Relaxed surfaces of LaSb (Fm-3m)

Miller indices refer to the conventional cell with roughly a = 6.5 Å. A slab's termination, or an adsorbate's site, needn't be the most stable one. Unless it was free, the lattice is the bulk crystal's, which may come from another functional.

A (100) slab (5 La and 5 Sb atoms), relaxed in r2SCAN:
10
Lattice="4.641 0 0 0 4.641 0 0 0 28.7666" pbc="T T F"
Sb 2.32 2.32 7.793
La 0 0 7.922
Sb 0 0 11.112
La 2.32 2.32 11.091
La 0 0 14.383
Sb 2.32 2.32 14.383
Sb 0 0 17.654
La 2.32 2.32 17.675
La 0 0 20.845
Sb 2.32 2.32 20.973
